Relaxed crystal structures

LiAlH4 (P21/c), relaxed in r2SCAN:
{"group": "P2_1/c", "cell": {"a": 4.809, "b": 7.769, "c": 7.774, "beta": 112}, "sites": [["Li", "4e", 0.5724, 0.4651, 0.8254], ["Al", "4e", 0.1401, 0.2018, 0.9316], ["H", "4e", 0.1797, 0.0985, 0.7621], ["H", "4e", 0.3555, 0.3721, 0.9776], ["H", "4e", 0.2404, 0.0823, 0.1145], ["H", "4e", 0.7967, 0.2635, 0.8718]]}

Li4Al3H12(BH4) (I-4), relaxed in r2SCAN:
{"group": "I-4", "cell": {"a": 6.819, "c": 13.276}, "sites": [["Li", "8g", 0.2002, 0.2267, 0.1012], ["B", "2a", 0, 0, 0], ["Al", "2b", 0, 0, 0.5], ["Al", "2c", 0, 0.5, 0.25], ["Al", "2d", 0, 0.5, 0.75], ["H", "8g", 0.1425, 0.9638, 0.0526], ["H", "8g", 0.198, 0.0305, 0.5657], ["H", "8g", 0.1959, 0.5058, 0.3179], ["H", "8g", 0.1702, 0.5866, 0.8216]]}

Li3Al2H8(BH4) (Cmc21), relaxed in r2SCAN:
{"group": "Cmc2_1", "cell": {"a": 14.358, "b": 8.085, "c": 7.833}, "sites": [["Li", "8b", 0.1316, 0.2332, 0.415], ["Li", "4a", 0, 0.1707, 0.8182], ["Al", "8b", 0.1592, 0.3872, 0.0113], ["B", "4a", 0, 0.0681, 0.5292], ["H", "4a", 0, -0.0809, 0.5375], ["H", "4a", 0, 0.1187, 0.3812], ["H", "8b", 0.0695, 0.1173, 0.6031], ["H", "8b", 0.1467, 0.2945, 0.1922], ["H", "8b", 0.119, 0.5728, 0.0283], ["H", "8b", 0.2679, 0.3976, 0.9592], ["H", "8b", 0.1042, 0.289, 0.8643]]}

Li3Al2H8(BH4) (P21), relaxed in r2SCAN:
{"group": "P2_1", "cell": {"a": 7.898, "b": 7.908, "c": 8.038, "beta": 117.46}, "sites": [["Li", "2a", 0.009, 0, 0.3471], ["Li", "2a", 0.2398, 0.4007, 0.3525], ["Li", "2a", 0.2911, 0.9007, 0.8827], ["Al", "2a", 0.2924, 0.3062, 0.0119], ["Al", "2a", 0.3309, 0.8014, 0.2869], ["B", "2a", 0.0194, 0.7959, 0.5915], ["H", "2a", 0.0099, 0.9435, 0.6329], ["H", "2a", 0.069, 0.7848, 0.4702], ["H", "2a", 0.1361, 0.7205, 0.7289], ["H", "2a", 0.1362, 0.228, 0.4642], ["H", "2a", 0.1595, 0.3128, 0.1167], ["H", "2a", 0.1886, 0.9561, 0.2661], ["H", "2a", 0.2217, 0.4413, 0.8436], ["H", "2a", 0.237, 0.6247, 0.301], ["H", "2a", 0.2815, 0.1201, 0.928], ["H", "2a", 0.3691, 0.7941, 0.1061], ["H", "2a", 0.4704, 0.3294, 0.5271], ["H", "2a", 0.492, 0.8542, 0.8349]]}

Li3Al2H8(BH4) (P21/c), relaxed in r2SCAN:
{"group": "P2_1/c", "cell": {"a": 13.324, "b": 7.402, "c": 7.78, "beta": 110.37}, "sites": [["Li", "4e", 0.1851, 0.5218, 0.7814], ["Li", "4e", 0.5386, 0.4356, 0.8387], ["Li", "4e", 0.8302, 0.4402, 0.7995], ["Al", "4e", 0.0509, 0.2127, 0.9209], ["Al", "4e", 0.386, 0.1987, 0.9669], ["B", "4e", 0.7149, 0.2373, 0.9104], ["H", "4e", 0.0841, 0.0893, 0.7805], ["H", "4e", 0.1094, 0.41, 0.9596], ["H", "4e", 0.0777, 0.1068, 0.1129], ["H", "4e", 0.9216, 0.2409, 0.833], ["H", "4e", 0.4054, 0.05, 0.8303], ["H", "4e", 0.4733, 0.3612, 1.0133], ["H", "4e", 0.4031, 0.1148, 0.1669], ["H", "4e", 0.268, 0.2858, 0.8747], ["H", "4e", 0.7188, 0.2182, 0.7569], ["H", "4e", 0.748, 0.3897, 0.9637], ["H", "4e", 0.7689, 0.1229, 0.0143], ["H", "4e", 0.6224, 0.2224, 0.9014]]}

Li3Al2H8(BH4) (C2), relaxed in r2SCAN:
{"group": "C2", "cell": {"a": 7.76, "b": 4.884, "c": 10.623, "beta": 89.18}, "sites": [["Li", "2a", 0, 0.4524, 0], ["Li", "4c", 0.2275, 0.7591, 0.3655], ["B", "2b", 0, 0.5714, 0.5], ["Al", "4c", 0.2252, 0.7516, 0.8178], ["H", "4c", 0.1282, 0.4254, 0.4912], ["H", "4c", -0.0114, 0.7162, 0.4069], ["H", "4c", 0.0379, 0.6184, 0.8484], ["H", "4c", 0.195, 0.0601, 0.7685], ["H", "4c", 0.3279, 0.7377, 0.949], ["H", "4c", 0.3274, 0.5777, 0.712]]}

Li3Al2H8(BH4) (Pnma), relaxed in r2SCAN:
{"group": "Pnma", "cell": {"a": 7.901, "b": 14.241, "c": 8.161}, "sites": [["Li", "8d", 0.2013, 0.3793, 0.4844], ["Li", "4c", 0.6053, 0.25, 0.4203], ["Al", "8d", 0.8034, 0.4052, 0.6383], ["B", "4c", 0.3173, 0.25, 0.3171], ["H", "4c", 0.3242, 0.25, 0.1694], ["H", "4c", 0.1707, 0.25, 0.3676], ["H", "8d", 0.3904, 0.3201, 0.3657], ["H", "8d", -0.019, 0.3835, 0.549], ["H", "8d", 0.8139, 0.3671, 0.824], ["H", "8d", 0.7662, 0.5168, 0.6422], ["H", "8d", 0.6515, 0.3541, 0.5419]]}

Li3Al2H8(BH4) (P1), relaxed in r2SCAN:
{"group": "P1", "cell": {"a": 7.665, "b": 8.027, "c": 8.16, "alpha": 61.48, "beta": 87.22, "gamma": 88.48}, "sites": [["Li", "1a", 0, 0, 0], ["Li", "1a", 0.001, 0.7007, 0.5719], ["Li", "1a", 0.0827, 0.2324, 0.2907], ["Li", "1a", 0.4793, 0.2145, 0.5814], ["Li", "1a", 0.4988, 0.4831, 0.0667], ["Li", "1a", 0.602, 0.9243, 0.3103], ["Al", "1a", 0.3979, 0.5566, 0.6505], ["Al", "1a", 0.4098, 0.897, 0.9894], ["Al", "1a", 0.8919, 0.3181, 0.6029], ["Al", "1a", 0.8983, 0.6134, 0.9795], ["B", "1a", 0.3936, 0.1811, 0.3181], ["B", "1a", 0.905, 0.9774, 0.3039], ["H", "1a", 0.0526, 0.4709, 0.0945], ["H", "1a", 0.0573, 0.948, 0.3473], ["H", "1a", 0.2239, 0.6752, 0.6521], ["H", "1a", 0.2336, 1.0003, 0.0103], ["H", "1a", 0.2995, 0.2088, 0.4277], ["H", "1a", 0.3341, 0.2655, 0.1631], ["H", "1a", 0.3396, 0.3709, 0.6375], ["H", "1a", 0.3789, 0.6704, 0.0925], ["H", "1a", 0.3914, 0.0126, 0.3695], ["H", "1a", 0.464, 0.9688, 0.7713], ["H", "1a", 0.4998, 0.4932, 0.8397], ["H", "1a", 0.5249, 0.686, 0.473], ["H", "1a", 0.5413, 0.2373, 0.3153], ["H", "1a", 0.5657, 0.9543, 0.0788], ["H", "1a", 0.6829, 0.315, 0.5919], ["H", "1a", 0.7174, 0.5498, 0.1034], ["H", "1a", 0.8112, 0.9272, 0.4446], ["H", "1a", 0.8686, 0.8828, 0.2297], ["H", "1a", 0.8715, 0.6095, 0.7867], ["H", "1a", 0.8806, 0.145, 0.1986], ["H", "1a", 0.9419, 0.2305, 0.8182], ["H", "1a", 0.9463, 0.8275, 0.9288], ["H", "1a", 0.9599, 0.534, 0.4867], ["H", "1a", 0.9816, 0.1953, 0.5128]]}
